Relaxed structures from a DFT study of these cases:
- tricarbonyl(trimethylenemethane)ruthenium adsorbed on a full inhibitor layer of N,N-dimethylaniline (bound by PhNMe2 → C8H10N* + ½ H2; 2.2 per nm²) on bare TiN(100)
- the reaction Ru(tmm)(CO)3 → Ru(tmm)(CO)2* + CO* (Ru(tmm)(CO)3 = tricarbonyl(trimethylenemethane)ruthenium) at a full inhibitor layer of N,N-dimethylaniline (bound by PhNMe2 → C8H10N* + ½ H2; 2.2 per nm²) on bare TiN(100)
- tricarbonyl(trimethylenemethane)ruthenium adsorbed on a full inhibitor layer of N,N-dimethylaniline (bound by PhNMe2 → C8H10N* + ½ H2; 2.2 per nm²), less one molecule per cell, on bare TiN(100)
- the reaction Ru(tmm)(CO)3 → Ru(tmm)(CO)2* + CO* (Ru(tmm)(CO)3 = tricarbonyl(trimethylenemethane)ruthenium) at a full inhibitor layer of N,N-dimethylaniline (bound by PhNMe2 → C8H10N* + ½ H2; 2.2 per nm²), less one molecule per cell, on bare TiN(100)

They can include metastable forms and reference structures, such as a clean host or a free molecule. Learned potentials proposed many of the starting structures, and made any amorphous part.

A slab (C39H46N84O3RuTi80), relaxed in r2SCAN+rVV10 with the first 80 atoms held:
253
Lattice="13.3585 0 0 0 13.3585 0 0 0 30" pbc="T T F"
N 0 0 6
N 6.679 0 6
Ti 4.676 0.668 6
Ti 11.355 0.668 6
N 2.672 1.336 6
N 9.351 1.336 6
Ti 0.668 2.004 6
Ti 7.347 2.004 6
N 5.343 2.672 6
N 12.023 2.672 6
Ti 3.34 3.34 6
Ti 10.019 3.34 6
N 1.336 4.008 6
N 8.015 4.008 6
Ti 6.011 4.676 6
Ti 12.691 4.676 6
N 4.008 5.343 6
N 10.687 5.343 6
Ti 2.004 6.011 6
Ti 8.683 6.011 6
N 0 6.679 6
N 6.679 6.679 6
Ti 4.676 7.347 6
Ti 11.355 7.347 6
N 2.672 8.015 6
N 9.351 8.015 6
Ti 0.668 8.683 6
Ti 7.347 8.683 6
N 5.343 9.351 6
N 12.023 9.351 6
Ti 3.34 10.019 6
Ti 10.019 10.019 6
N 1.336 10.687 6
N 8.015 10.687 6
Ti 6.011 11.355 6
Ti 12.691 11.355 6
N 4.008 12.023 6
N 10.687 12.023 6
Ti 2.004 12.691 6
Ti 8.683 12.691 6
Ti 0 0 8.112
Ti 6.679 0 8.112
N 4.676 0.668 8.112
N 11.355 0.668 8.112
Ti 2.672 1.336 8.112
Ti 9.351 1.336 8.112
N 0.668 2.004 8.112
N 7.347 2.004 8.112
Ti 5.343 2.672 8.112
Ti 12.023 2.672 8.112
N 3.34 3.34 8.112
N 10.019 3.34 8.112
Ti 1.336 4.008 8.112
Ti 8.015 4.008 8.112
N 6.011 4.676 8.112
N 12.691 4.676 8.112
Ti 4.008 5.343 8.112
Ti 10.687 5.343 8.112
N 2.004 6.011 8.112
N 8.683 6.011 8.112
Ti 0 6.679 8.112
Ti 6.679 6.679 8.112
N 4.676 7.347 8.112
N 11.355 7.347 8.112
Ti 2.672 8.015 8.112
Ti 9.351 8.015 8.112
N 0.668 8.683 8.112
N 7.347 8.683 8.112
Ti 5.343 9.351 8.112
Ti 12.023 9.351 8.112
N 3.34 10.019 8.112
N 10.019 10.019 8.112
Ti 1.336 10.687 8.112
Ti 8.015 10.687 8.112
N 6.011 11.355 8.112
N 12.691 11.355 8.112
Ti 4.008 12.023 8.112
Ti 10.687 12.023 8.112
N 2.004 12.691 8.112
N 8.683 12.691 8.112
N 0.001 0.006 10.247
N 6.68 0.005 10.246
Ti 4.7 0.657 10.228
Ti 11.381 0.658 10.228
N 2.68 1.338 10.24
N 9.36 1.338 10.239
Ti 0.67 1.996 10.24
Ti 7.349 1.994 10.235
N 5.343 2.671 10.24
N 12.023 2.672 10.243
Ti 3.336 3.376 10.228
Ti 10.018 3.377 10.228
Ti 6.006 4.676 10.234
Ti 12.685 4.676 10.24
N 4.011 5.342 10.241
N 10.69 5.342 10.249
Ti 2.018 5.989 10.229
Ti 8.7 5.989 10.228
N 0.002 6.681 10.243
N 6.682 6.682 10.24
Ti 4.656 7.316 10.214
Ti 11.335 7.315 10.218
N 2.668 8.015 10.239
N 9.348 8.015 10.239
Ti 0.672 8.699 10.23
Ti 7.353 8.699 10.231
N 5.339 9.351 10.243
N 12.017 9.351 10.243
Ti 3.326 10.031 10.234
Ti 10.006 10.03 10.234
N 8.018 10.686 10.249
Ti 6.041 11.375 10.226
Ti 12.721 11.376 10.227
N 4.006 12.025 10.24
N 10.686 12.026 10.239
Ti 1.966 12.685 10.232
Ti 8.646 12.686 10.231
N 1.33 4.003 10.257
N 8.01 4.002 10.251
N 1.338 10.686 10.25
Ti 2.666 1.342 12.223
Ti 9.346 1.342 12.222
Ti 5.358 2.67 12.228
Ti 12.039 2.67 12.233
Ti 6.667 6.68 12.224
Ti 13.343 6.68 12.227
Ti 2.669 8.011 12.232
Ti 9.349 8.012 12.235
Ti 5.343 9.348 12.221
Ti 12.021 9.349 12.222
Ti 4.015 12.025 12.232
Ti 10.696 12.027 12.231
N 3.354 3.329 12.331
N 10.033 3.33 12.329
Ti 1.364 4.028 12.349
Ti 8.034 4.019 12.34
N 1.983 6.025 12.326
N 8.658 6.023 12.316
N 4.677 7.358 12.333
N 11.355 7.355 12.342
Ti 8.011 10.703 12.349
N 6 11.333 12.325
N 12.679 11.333 12.327
N 2.019 12.7 12.333
N 8.698 12.702 12.329
N 4.669 0.673 12.351
N 11.349 0.674 12.353
N 0.673 2.004 12.386
N 7.351 2.001 12.374
N 6.015 4.68 12.374
N 12.691 4.681 12.385
Ti 4.004 5.325 12.435
N 0.658 8.676 12.377
N 7.338 8.677 12.38
N 3.347 10.014 12.378
N 10.026 10.016 12.377
Ti 1.33 10.698 12.352
Ti 10.671 5.325 12.457
Ti 0.019 13.339 12.455
Ti 6.694 13.342 12.45
C 3.656 5.544 14.605
C 10.187 5.565 14.628
C 6.502 12.927 14.626
C 13.209 12.936 14.629
H 1.833 1.917 14.746
H 8.613 1.853 14.662
N 8.3 3.941 14.708
N 1.683 4.028 14.745
N 1.366 10.955 14.735
N 8.073 10.992 14.727
H 3.483 11.102 14.742
H 10.186 11.192 14.719
H 9.268 12.736 14.747
H 3.402 2.805 14.755
H 6.531 2.855 14.771
H 10.112 2.857 14.77
H 13.168 3.116 14.84
H 5.374 6.827 14.824
H 2.259 9.061 14.802
H 9.023 9.13 14.786
H 2.604 12.667 14.759
H 5.143 1.217 14.864
H 11.928 1.288 14.873
H 11.78 6.992 14.889
C 9.084 2.743 15.1
C 2.385 2.78 15.138
H 6.309 4.597 15.053
H 0.514 9.054 15.139
H 7.281 9.066 15.13
C 2.618 11.647 15.134
C 9.309 11.716 15.117
H 13.13 4.86 15.155
C 5.557 0.328 15.334
C 12.305 0.382 15.343
C 6.946 3.739 15.255
C 0.331 3.942 15.325
C 2.485 5.148 15.282
C 8.997 5.121 15.251
C 4.449 6.48 15.288
C 10.854 6.599 15.307
C 1.446 9.593 15.301
C 8.196 9.634 15.289
C 0.265 11.768 15.302
C 6.952 11.771 15.297
H 9.069 2.627 16.19
H 2.416 2.697 16.233
H 2.7 11.674 16.225
H 9.401 11.74 16.209
H 6.967 3.532 16.332
H 0.363 3.717 16.396
C 8.481 5.739 16.39
H 1.683 9.602 16.37
H 8.443 9.651 16.355
C 2.1 5.733 16.489
C 4.111 7.042 16.516
C 10.372 7.21 16.464
C 6.433 11.385 16.534
C 13.101 11.409 16.546
C 11.813 0.073 16.608
C 5.065 13.35 16.592
H 7.546 5.417 16.829
H 10.919 8.03 16.916
H 1.178 5.451 16.98
C 9.162 6.793 16.994
H 4.766 7.768 16.988
H 0.038 10.491 17.036
H 6.762 10.478 17.022
H 4.333 0.625 17.083
H 11.117 0.742 17.103
C 2.908 6.686 17.103
C 5.489 12.173 17.185
C 12.193 12.238 17.199
O 11.167 3.772 17.369
H 8.743 7.269 17.873
H 2.592 7.138 18.037
O 13.309 7.937 18.078
H 5.097 11.859 18.145
C 11.615 4.452 18.172
H 11.799 11.945 18.166
C 12.958 6.989 18.617
H 0.964 3.372 19.134
H 1.867 4.947 19.414
C 1.003 4.332 19.636
Ru 12.411 5.448 19.602
C 10.782 6.227 20.226
H 12.42 2.761 20.577
O 9.809 6.679 20.625
C 0.354 4.474 20.901
C 12.497 3.735 21.046
H 1.164 6.458 21.239
C 0.316 5.808 21.417
H 11.898 3.885 21.935
H 13.106 6.004 22.317

A slab (C39H46N84O3RuTi80), relaxed in r2SCAN+rVV10 with the first 80 atoms held:
253
Lattice="13.3585 0 0 0 13.3585 0 0 0 30" pbc="T T F"
N 0 0 6
N 6.679 0 6
Ti 4.676 0.668 6
Ti 11.355 0.668 6
N 2.672 1.336 6
N 9.351 1.336 6
Ti 0.668 2.004 6
Ti 7.347 2.004 6
N 5.343 2.672 6
N 12.023 2.672 6
Ti 3.34 3.34 6
Ti 10.019 3.34 6
N 1.336 4.008 6
N 8.015 4.008 6
Ti 6.011 4.676 6
Ti 12.691 4.676 6
N 4.008 5.343 6
N 10.687 5.343 6
Ti 2.004 6.011 6
Ti 8.683 6.011 6
N 0 6.679 6
N 6.679 6.679 6
Ti 4.676 7.347 6
Ti 11.355 7.347 6
N 2.672 8.015 6
N 9.351 8.015 6
Ti 0.668 8.683 6
Ti 7.347 8.683 6
N 5.343 9.351 6
N 12.023 9.351 6
Ti 3.34 10.019 6
Ti 10.019 10.019 6
N 1.336 10.687 6
N 8.015 10.687 6
Ti 6.011 11.355 6
Ti 12.691 11.355 6
N 4.008 12.023 6
N 10.687 12.023 6
Ti 2.004 12.691 6
Ti 8.683 12.691 6
Ti 0 0 8.112
Ti 6.679 0 8.112
N 4.676 0.668 8.112
N 11.355 0.668 8.112
Ti 2.672 1.336 8.112
Ti 9.351 1.336 8.112
N 0.668 2.004 8.112
N 7.347 2.004 8.112
Ti 5.343 2.672 8.112
Ti 12.023 2.672 8.112
N 3.34 3.34 8.112
N 10.019 3.34 8.112
Ti 1.336 4.008 8.112
Ti 8.015 4.008 8.112
N 6.011 4.676 8.112
N 12.691 4.676 8.112
Ti 4.008 5.343 8.112
Ti 10.687 5.343 8.112
N 2.004 6.011 8.112
N 8.683 6.011 8.112
Ti 0 6.679 8.112
Ti 6.679 6.679 8.112
N 4.676 7.347 8.112
N 11.355 7.347 8.112
Ti 2.672 8.015 8.112
Ti 9.351 8.015 8.112
N 0.668 8.683 8.112
N 7.347 8.683 8.112
Ti 5.343 9.351 8.112
Ti 12.023 9.351 8.112
N 3.34 10.019 8.112
N 10.019 10.019 8.112
Ti 1.336 10.687 8.112
Ti 8.015 10.687 8.112
N 6.011 11.355 8.112
N 12.691 11.355 8.112
Ti 4.008 12.023 8.112
Ti 10.687 12.023 8.112
N 2.004 12.691 8.112
N 8.683 12.691 8.112
N 0.001 0.006 10.246
N 6.68 0.006 10.247
Ti 4.701 0.658 10.229
Ti 11.38 0.658 10.227
N 2.68 1.338 10.241
N 9.36 1.338 10.239
Ti 0.67 1.996 10.237
Ti 7.349 1.996 10.238
N 5.343 2.671 10.243
N 12.023 2.672 10.241
Ti 3.337 3.376 10.23
Ti 10.016 3.377 10.227
Ti 6.006 4.675 10.239
Ti 12.685 4.676 10.237
N 4.01 5.342 10.247
N 10.689 5.342 10.245
Ti 2.019 5.989 10.228
Ti 8.698 5.989 10.228
N 0.002 6.682 10.241
N 6.681 6.681 10.243
Ti 4.656 7.315 10.217
Ti 11.335 7.316 10.215
N 2.669 8.015 10.239
N 9.347 8.015 10.239
Ti 0.674 8.7 10.23
Ti 7.353 8.699 10.231
N 5.339 9.351 10.244
N 12.018 9.351 10.243
Ti 3.326 10.03 10.234
Ti 10.005 10.03 10.233
N 1.339 10.686 10.249
N 8.018 10.686 10.249
Ti 6.042 11.375 10.226
Ti 12.721 11.375 10.225
N 4.007 12.026 10.24
N 10.686 12.026 10.239
Ti 1.967 12.685 10.231
Ti 8.646 12.685 10.23
N 1.33 4.003 10.253
N 8.009 4.002 10.253
Ti 2.666 1.342 12.223
Ti 9.347 1.341 12.221
Ti 5.358 2.671 12.232
Ti 12.037 2.671 12.229
Ti 6.666 6.679 12.226
Ti 13.345 6.681 12.224
Ti 2.669 8.012 12.233
Ti 9.348 8.012 12.233
Ti 5.342 9.349 12.222
Ti 12.021 9.348 12.22
Ti 4.016 12.026 12.232
Ti 10.695 12.026 12.23
N 3.352 3.329 12.336
N 10.034 3.331 12.328
Ti 1.356 4.024 12.345
Ti 8.041 4.021 12.346
N 1.98 6.025 12.319
N 8.66 6.024 12.319
N 4.676 7.357 12.339
N 11.356 7.357 12.337
Ti 8.013 10.701 12.349
N 6 11.332 12.325
N 12.679 11.332 12.323
N 2.019 12.701 12.333
N 8.699 12.701 12.331
N 4.669 0.673 12.352
N 11.348 0.674 12.351
N 0.672 2.003 12.381
N 7.353 2.002 12.382
N 6.013 4.68 12.382
N 12.691 4.681 12.377
Ti 3.996 5.324 12.446
Ti 10.677 5.329 12.446
N 0.658 8.676 12.377
N 7.338 8.676 12.38
N 3.347 10.015 12.378
N 10.027 10.015 12.376
Ti 1.33 10.701 12.351
Ti 0.016 13.341 12.451
Ti 6.699 13.34 12.452
C 3.563 5.562 14.62
C 10.256 5.569 14.618
C 6.517 12.914 14.627
C 13.189 12.931 14.623
H 1.844 1.909 14.73
H 8.619 1.877 14.714
H 10.137 2.853 14.743
N 1.617 4.009 14.726
N 8.348 3.975 14.719
N 1.368 10.967 14.73
N 8.08 10.971 14.73
H 3.485 11.121 14.746
H 10.194 11.164 14.729
H 3.381 2.852 14.777
H 6.551 2.929 14.81
H 13.157 3.003 14.814
H 2.268 9.077 14.79
H 9.023 9.103 14.789
H 2.6 12.684 14.758
H 9.281 12.711 14.75
H 5.154 1.202 14.857
H 11.874 1.257 14.86
H 5.241 6.888 14.878
H 11.903 6.934 14.87
C 2.357 2.789 15.136
C 9.119 2.769 15.114
H 6.379 4.673 15.11
H 13.016 4.753 15.076
H 7.279 9.048 15.127
H 0.524 9.063 15.13
C 2.616 11.663 15.134
C 9.318 11.691 15.124
C 5.563 0.31 15.328
C 12.273 0.364 15.336
C 7.002 3.799 15.291
C 0.259 3.872 15.286
C 9.077 5.137 15.265
C 2.364 5.167 15.256
C 4.301 6.542 15.306
C 10.98 6.556 15.308
C 1.455 9.605 15.292
C 8.197 9.611 15.291
C 0.264 11.772 15.3
C 6.96 11.753 15.298
H 2.361 2.704 16.231
H 9.139 2.682 16.208
H 2.692 11.693 16.226
H 9.406 11.718 16.215
H 7.045 3.587 16.363
H 0.28 3.679 16.365
C 8.618 5.73 16.442
C 1.899 5.798 16.41
H 1.7 9.614 16.358
H 8.441 9.623 16.358
C 3.885 7.143 16.493
C 10.568 7.127 16.511
C 6.432 11.364 16.53
C 11.794 0.056 16.606
C 13.115 11.416 16.551
C 5.046 13.315 16.572
H 7.691 5.42 16.906
H 0.957 5.522 16.863
H 4.284 0.567 17.043
C 2.656 6.791 17.029
H 4.501 7.902 16.968
H 11.173 7.891 16.99
H 6.763 10.459 17.021
H 11.091 0.716 17.103
H 4.806 2.718 17.061
C 9.361 6.731 17.063
H 0.078 10.512 17.05
H 4.16 4.438 17.178
C 5.47 12.141 17.169
C 12.201 12.235 17.207
C 4.651 3.604 17.664
H 2.283 7.263 17.931
H 8.995 7.179 17.98
H 5.06 11.822 18.121
H 11.826 11.948 18.182
C 5.574 3.865 18.725
H 6.228 1.799 18.825
H 4.739 5.824 19.112
O 2.806 0.352 19.246
C 3.201 1.413 19.425
C 6.063 2.703 19.4
O 1.216 4.636 19.488
C 2.214 4.082 19.579
C 5.227 4.968 19.564
Ru 3.888 3.17 19.729
H 6.677 2.831 20.283
H 5.815 5.157 20.453
C 3.91 3.06 21.639
O 3.959 3.01 22.781

A slab (C39H46N84O3RuTi80), relaxed in r2SCAN+rVV10 with the first 80 atoms held:
253
Lattice="13.3585 0 0 0 13.3585 0 0 0 30" pbc="T T F"
N 0 0 6
N 6.679 0 6
Ti 4.676 0.668 6
Ti 11.355 0.668 6
N 2.672 1.336 6
N 9.351 1.336 6
Ti 0.668 2.004 6
Ti 7.347 2.004 6
N 5.343 2.672 6
N 12.023 2.672 6
Ti 3.34 3.34 6
Ti 10.019 3.34 6
N 1.336 4.008 6
N 8.015 4.008 6
Ti 6.011 4.676 6
Ti 12.691 4.676 6
N 4.008 5.343 6
N 10.687 5.343 6
Ti 2.004 6.011 6
Ti 8.683 6.011 6
N 0 6.679 6
N 6.679 6.679 6
Ti 4.676 7.347 6
Ti 11.355 7.347 6
N 2.672 8.015 6
N 9.351 8.015 6
Ti 0.668 8.683 6
Ti 7.347 8.683 6
N 5.343 9.351 6
N 12.023 9.351 6
Ti 3.34 10.019 6
Ti 10.019 10.019 6
N 1.336 10.687 6
N 8.015 10.687 6
Ti 6.011 11.355 6
Ti 12.691 11.355 6
N 4.008 12.023 6
N 10.687 12.023 6
Ti 2.004 12.691 6
Ti 8.683 12.691 6
Ti 0 0 8.112
Ti 6.679 0 8.112
N 4.676 0.668 8.112
N 11.355 0.668 8.112
Ti 2.672 1.336 8.112
Ti 9.351 1.336 8.112
N 0.668 2.004 8.112
N 7.347 2.004 8.112
Ti 5.343 2.672 8.112
Ti 12.023 2.672 8.112
N 3.34 3.34 8.112
N 10.019 3.34 8.112
Ti 1.336 4.008 8.112
Ti 8.015 4.008 8.112
N 6.011 4.676 8.112
N 12.691 4.676 8.112
Ti 4.008 5.343 8.112
Ti 10.687 5.343 8.112
N 2.004 6.011 8.112
N 8.683 6.011 8.112
Ti 0 6.679 8.112
Ti 6.679 6.679 8.112
N 4.676 7.347 8.112
N 11.355 7.347 8.112
Ti 2.672 8.015 8.112
Ti 9.351 8.015 8.112
N 0.668 8.683 8.112
N 7.347 8.683 8.112
Ti 5.343 9.351 8.112
Ti 12.023 9.351 8.112
N 3.34 10.019 8.112
N 10.019 10.019 8.112
Ti 1.336 10.687 8.112
Ti 8.015 10.687 8.112
N 6.011 11.355 8.112
N 12.691 11.355 8.112
Ti 4.008 12.023 8.112
Ti 10.687 12.023 8.112
N 2.004 12.691 8.112
N 8.683 12.691 8.112
N 0 0.006 10.241
N 6.678 0.005 10.244
Ti 4.699 0.659 10.231
Ti 11.381 0.655 10.224
N 2.68 1.336 10.244
N 9.358 1.34 10.228
Ti 0.674 1.995 10.233
Ti 7.343 1.998 10.235
N 5.343 2.677 10.249
N 12.023 2.67 10.234
Ti 3.34 3.373 10.235
Ti 10.015 3.379 10.22
N 1.333 4.002 10.25
Ti 12.686 4.674 10.23
N 10.686 5.342 10.238
Ti 2.024 5.991 10.226
Ti 8.686 5.991 10.237
N 0.003 6.68 10.236
Ti 4.677 7.325 10.243
Ti 11.336 7.31 10.21
N 2.673 8.016 10.242
N 9.345 8.014 10.241
Ti 0.673 8.701 10.225
Ti 7.337 8.688 10.249
N 12.017 9.348 10.231
N 5.342 9.351 10.239
Ti 3.341 10.023 10.243
Ti 10.009 10.03 10.226
Ti 6.04 11.367 10.23
Ti 12.717 11.375 10.216
N 4.005 12.025 10.242
N 10.684 12.026 10.225
Ti 1.965 12.684 10.24
Ti 8.645 12.693 10.218
N 8.007 4.004 10.261
Ti 6.007 4.692 10.264
N 4.013 5.346 10.261
N 6.682 6.681 10.262
N 1.341 10.685 10.252
N 8.019 10.683 10.253
Ti 2.662 1.332 12.231
Ti 9.346 1.338 12.207
Ti 5.356 2.678 12.239
Ti 12.037 2.674 12.217
Ti 13.343 6.67 12.217
Ti 2.665 8.023 12.232
Ti 9.349 8.011 12.23
Ti 12.021 9.339 12.205
Ti 4.003 12.025 12.227
Ti 10.7 12.028 12.218
N 11.342 0.677 12.339
N 3.351 3.335 12.34
N 10.037 3.327 12.306
Ti 1.36 4.011 12.334
N 1.965 6.022 12.296
N 8.674 6.016 12.332
Ti 6.679 6.672 12.312
N 11.356 7.352 12.349
Ti 5.365 9.36 12.262
Ti 1.302 10.712 12.349
Ti 8.055 10.714 12.338
N 6.009 11.347 12.318
N 12.67 11.329 12.315
N 8.699 12.707 12.303
N 4.673 0.669 12.37
N 0.67 1.999 12.369
N 7.351 1.998 12.363
Ti 8.052 4.006 12.351
N 6.01 4.671 12.408
N 12.691 4.676 12.369
Ti 10.671 5.328 12.441
N 4.675 7.358 12.353
N 0.658 8.673 12.356
N 7.364 8.694 12.376
N 3.335 10.024 12.372
N 10.033 10.011 12.352
N 2.013 12.695 12.379
Ti 13.35 13.34 12.437
Ti 3.97 5.357 12.463
Ti 6.689 13.319 12.455
H 8.602 1.642 14.547
H 10.573 11.212 14.481
H 9.752 12.82 14.535
H 10.178 2.536 14.626
C 10.336 5.397 14.62
C 3.303 5.748 14.615
H 4.406 7.582 14.646
O 5.383 9.69 14.57
C 13.106 13.049 14.611
H 11.817 1.395 14.747
H 2.119 1.86 14.702
H 13.313 2.727 14.706
N 8.458 3.745 14.733
N 1.64 3.916 14.728
O 6.858 6.816 14.703
C 6.694 12.93 14.652
H 6.64 2.745 14.8
H 3.531 2.977 14.801
H 11.967 6.791 14.828
H 0.958 8.774 14.776
H 9.336 9.245 14.8
N 1.018 10.885 14.799
N 8.473 11.148 14.759
H 5.082 0.978 14.875
H 12.733 9.567 14.924
H 2.948 10.115 14.855
C 9.781 11.812 14.947
C 9.162 2.471 15.003
H 2.858 11.889 14.987
C 2.513 2.79 15.132
H 12.97 4.438 15.054
C 0.293 3.611 15.237
H 6.515 4.474 15.166
C 3.715 6.972 15.209
C 0.424 9.603 15.236
C 12.313 0.614 15.315
C 7.113 3.582 15.315
C 2.207 5.156 15.263
C 11.151 6.285 15.345
H 7.655 9.278 15.348
C 2.402 10.944 15.295
C 5.75 0.301 15.403
C 9.293 4.803 15.358
C 8.6 9.81 15.377
C 0.25 12.005 15.396
C 7.463 12.021 15.41
C 5.233 10.242 15.554
C 6.321 6.79 15.738
H 10.035 11.897 16.01
H 9.197 2.275 16.083
H 2.503 2.681 16.223
H 0.3 3.356 16.303
H 0.458 9.477 16.322
H 7.141 3.316 16.376
C 1.607 5.708 16.413
C 3.16 7.531 16.383
H 8.968 9.849 16.408
H 2.456 10.879 16.388
C 12.09 0.586 16.684
C 9.092 5.09 16.709
C 10.98 6.571 16.695
H 3.394 8.554 16.662
C 5.607 0.211 16.785
C 0.058 11.962 16.782
C 7.365 11.952 16.803
H 0.756 5.227 16.874
C 2.075 6.871 16.979
H 11.471 1.342 17.157
H 11.653 7.256 17.202
H 4.862 0.812 17.296
H 8.28 4.634 17.262
C 4.913 4.922 17.338
Ru 5.303 6.761 17.305
O 4.693 3.797 17.445
C 9.935 5.97 17.38
H 0.494 11.167 17.376
H 8.009 11.287 17.367
C 12.671 12.932 17.435
C 6.442 12.722 17.496
H 1.595 7.279 17.861
H 6.71 9.223 17.885
C 5.754 8.813 18.186
H 4.923 9.508 18.172
H 9.78 6.165 18.435
H 12.537 12.883 18.509
H 7.746 7.127 18.55
H 6.374 12.645 18.575
C 6.783 6.763 18.884
C 5.732 7.721 19.1
C 4.464 7.141 19.381
H 3.587 7.777 19.387
H 6.8 5.86 19.484
H 4.418 6.254 19.999
